Relaxed structures from a DFT study of the reaction H* → H(g) (desorption of a radical) at a surface P atom on H-covered In0.5Ga0.5P(001)-2×2

They can include metastable forms and reference structures, such as a clean host or a free molecule. Learned potentials proposed many of the starting structures, and made any amorphous part.

A slab (Ga12H16In12P32), relaxed in r2SCAN+rVV10 with the first 28 atoms held:
72
Lattice="11.3226 0 0 0 11.3226 0 0 0 22.5" pbc="T T F"
H 0.646 0.646 6
H 6.308 0.646 6
H 2.184 2.184 6
H 7.846 2.184 6
H 5.015 5.015 6
H 10.676 5.015 6
H 0.646 6.308 6
H 6.308 6.308 6
H 2.184 7.846 6
H 7.846 7.846 6
H 5.015 10.676 6
H 10.676 10.676 6
P 1.415 1.415 6.929
P 7.077 1.415 6.929
P 4.246 4.246 6.929
P 9.907 4.246 6.929
P 1.415 7.077 6.929
P 7.077 7.077 6.929
P 4.246 9.907 6.929
P 9.907 9.907 6.929
Ga 2.831 0 8.344
In 8.492 0 8.344
Ga 0 2.831 8.344
Ga 5.661 2.831 8.344
In 2.831 5.661 8.344
Ga 8.492 5.661 8.344
In 0 8.492 8.344
In 5.661 8.492 8.344
P 4.236 1.457 9.664
P 1.405 4.132 9.733
P 7.235 4.103 9.65
P 9.932 1.563 9.807
P 9.798 7.072 9.769
P 4.151 7.181 9.823
P 7.117 9.903 9.848
P 1.479 10.015 9.768
Ga 0.034 0.099 10.993
Ga 2.855 2.813 11.008
In 5.744 5.635 10.99
Ga 8.571 8.589 11.083
In 5.695 0.085 11.33
Ga 8.55 2.889 11.287
In 0.004 5.627 11.265
In 2.846 8.63 11.44
P 1.501 1.393 12.284
P 4.221 4.172 12.338
P 7.146 7.231 12.334
P 9.964 10.027 12.294
P 7.181 1.575 12.828
P 9.84 4.241 12.791
P 1.472 7.008 12.893
P 4.385 9.927 12.988
Ga 5.465 2.98 13.934
Ga 3.14 5.579 13.898
Ga 5.815 8.282 13.939
Ga 8.753 11.3 13.882
In 0.098 2.64 13.992
In 2.857 0.294 14.14
In 8.46 5.967 14.077
In 11.123 8.595 14.074
P 7.71 9.368 15.017
P 2.25 3.683 15.138
P 6.304 4.953 15.08
P 4.796 6.582 15.266
P 0.691 10.71 15.285
P 10.341 0.851 15.449
P 3.863 2.173 15.507
P 9.24 7.845 15.624
H 7.32 9.834 16.295
H 6.51 4.583 16.429
H 1.957 4.092 16.46
H 0.928 10.384 16.64

A slab (Ga12H15In12P32, net moment 1 μB), relaxed in r2SCAN+rVV10 with the first 28 atoms held:
71
Lattice="11.3226 0 0 0 11.3226 0 0 0 22.5" pbc="T T F"
H 0.646 0.646 6
H 6.308 0.646 6
H 2.184 2.184 6
H 7.846 2.184 6
H 5.015 5.015 6
H 10.676 5.015 6
H 0.646 6.308 6
H 6.308 6.308 6
H 2.184 7.846 6
H 7.846 7.846 6
H 5.015 10.676 6
H 10.676 10.676 6
P 1.415 1.415 6.929
P 7.077 1.415 6.929
P 4.246 4.246 6.929
P 9.907 4.246 6.929
P 1.415 7.077 6.929
P 7.077 7.077 6.929
P 4.246 9.907 6.929
P 9.907 9.907 6.929
Ga 2.831 0 8.344
In 8.492 0 8.344
Ga 0 2.831 8.344
Ga 5.661 2.831 8.344
In 2.831 5.661 8.344
Ga 8.492 5.661 8.344
In 0 8.492 8.344
In 5.661 8.492 8.344
P 4.236 1.455 9.661
P 1.401 4.133 9.732
P 7.232 4.107 9.657
P 9.931 1.565 9.808
P 9.799 7.072 9.766
P 4.158 7.175 9.826
P 7.114 9.908 9.847
P 1.482 10.012 9.769
Ga 0.034 0.098 10.989
Ga 2.85 2.807 11.001
In 5.744 5.633 11.012
Ga 8.574 8.596 11.074
In 5.698 0.096 11.332
Ga 8.549 2.891 11.293
In 11.318 5.624 11.264
In 2.852 8.623 11.438
P 1.499 1.391 12.281
P 4.216 4.149 12.335
P 7.167 7.237 12.332
P 9.966 10.028 12.29
P 7.181 1.578 12.839
P 9.834 4.246 12.8
P 1.469 7.006 12.892
P 4.382 9.933 12.989
Ga 3.091 5.526 13.881
Ga 5.87 8.343 13.926
Ga 8.762 11.312 13.876
In 0.085 2.632 13.985
Ga 5.473 2.997 13.968
In 2.854 0.299 14.14
In 8.446 5.963 14.108
In 11.122 8.596 14.071
P 7.74 9.384 15.033
P 2.234 3.658 15.15
P 6.33 4.93 15.109
P 4.879 6.5 15.1
P 0.692 10.707 15.282
P 10.343 0.848 15.452
P 3.856 2.163 15.52
P 9.254 7.849 15.634
H 7.332 9.849 16.306
H 1.947 4.092 16.466
H 0.927 10.382 16.638
